Relaxed surfaces of KCa4Ni4Ru8P12 (Cmmm)

Miller indices refer to the conventional cell with roughly a = 5.7 Å, b = 31.2 Å, c = 5.7 Å. A slab's termination, or an adsorbate's site, needn't be the most stable one. Unless it was free, the lattice is the bulk crystal's, which may come from another functional.

A (061) slab (12 Ca, 3 K, 12 Ni, 36 P and 24 Ru atoms), relaxed in r2SCAN with the first 38 atoms held:
87
Lattice="5.6685 0 0 -2.8343 23.2064 0 0 0 28.4371" pbc="T T F"
Ru 1.413 1.269 11.776
Ru 4.256 1.269 11.776
P 2.834 3.068 11.914
Ca 0 14.581 12.011
K 2.834 6.587 12.29
Ca 2.834 21.799 12.569
P 2.834 10.105 12.666
Ru -1.413 11.905 12.804
Ru 1.413 11.905 12.804
P 2.834 13.716 12.943
P 0 17.436 13.102
Ni -1.417 19.23 13.255
Ni 1.417 19.23 13.255
P 0 21.024 13.403
P 0 1.521 13.58
Ru 1.413 3.34 13.698
Ru 4.256 3.34 13.698
P 0 5.145 13.843
Ca 2.834 16.659 13.94
Ca 2.834 0.67 14.497
P 0 12.183 14.594
Ru -1.413 13.989 14.739
Ru 1.413 13.989 14.739
P 0 15.807 14.857
P 2.834 19.511 15.034
Ni -1.417 21.305 15.182
Ni 1.417 21.305 15.182
P 2.834 23.098 15.335
P 2.834 3.612 15.494
Ru 1.413 5.424 15.633
Ru 4.256 5.424 15.633
P 2.834 7.223 15.771
Ca 0 18.736 15.868
K 2.834 10.742 16.147
Ca 0 2.747 16.426
P 2.834 14.26 16.523
Ru -1.413 16.06 16.661
Ru 1.413 16.06 16.661
P 0 18.556 7.884
Ru -1.447 20.289 7.991
Ru 1.447 20.289 7.991
P 0 22.061 8.005
K 2.834 2.201 8.601
Ca 2.834 17.596 8.631
P 0 13.357 9.289
P 0 17.015 9.598
Ni -1.214 15.186 9.674
Ni 1.214 15.186 9.674
P 2.834 20.563 9.733
Ca 2.834 12.575 9.804
Ru -1.416 22.394 9.812
Ru 1.416 22.394 9.812
P 0 0.991 9.969
Ca 0 19.765 10.605
P 0 8.347 10.668
Ru 1.491 9.963 10.835
Ru 4.178 9.963 10.835
P 0 11.723 10.952
P 2.834 15.405 11.106
Ni -1.477 17.207 11.331
Ni 1.477 17.207 11.331
P 2.834 18.977 11.494
P 0 22.662 11.611
P 2.834 17.865 16.823
P 0 21.552 16.942
Ni 1.483 0.119 17.107
Ni 4.186 0.119 17.107
P 2.834 1.924 17.329
P 0 5.597 17.485
Ru 1.489 7.357 17.601
Ru 4.18 7.357 17.601
P 0 8.97 17.755
Ca 2.834 20.754 17.837
P 0 16.338 18.454
Ru -1.416 18.134 18.614
Ru 1.416 18.134 18.614
Ca 2.834 4.754 18.66
P 0 19.961 18.697
P 0 0.307 18.834
Ni 1.213 2.138 18.758
Ni 4.455 2.138 18.758
P 0 3.966 19.149
Ca 0 22.929 19.81
P 2.834 18.479 20.411
Ru -1.386 20.245 20.441
Ru 1.386 20.245 20.441
P 2.834 21.975 20.549
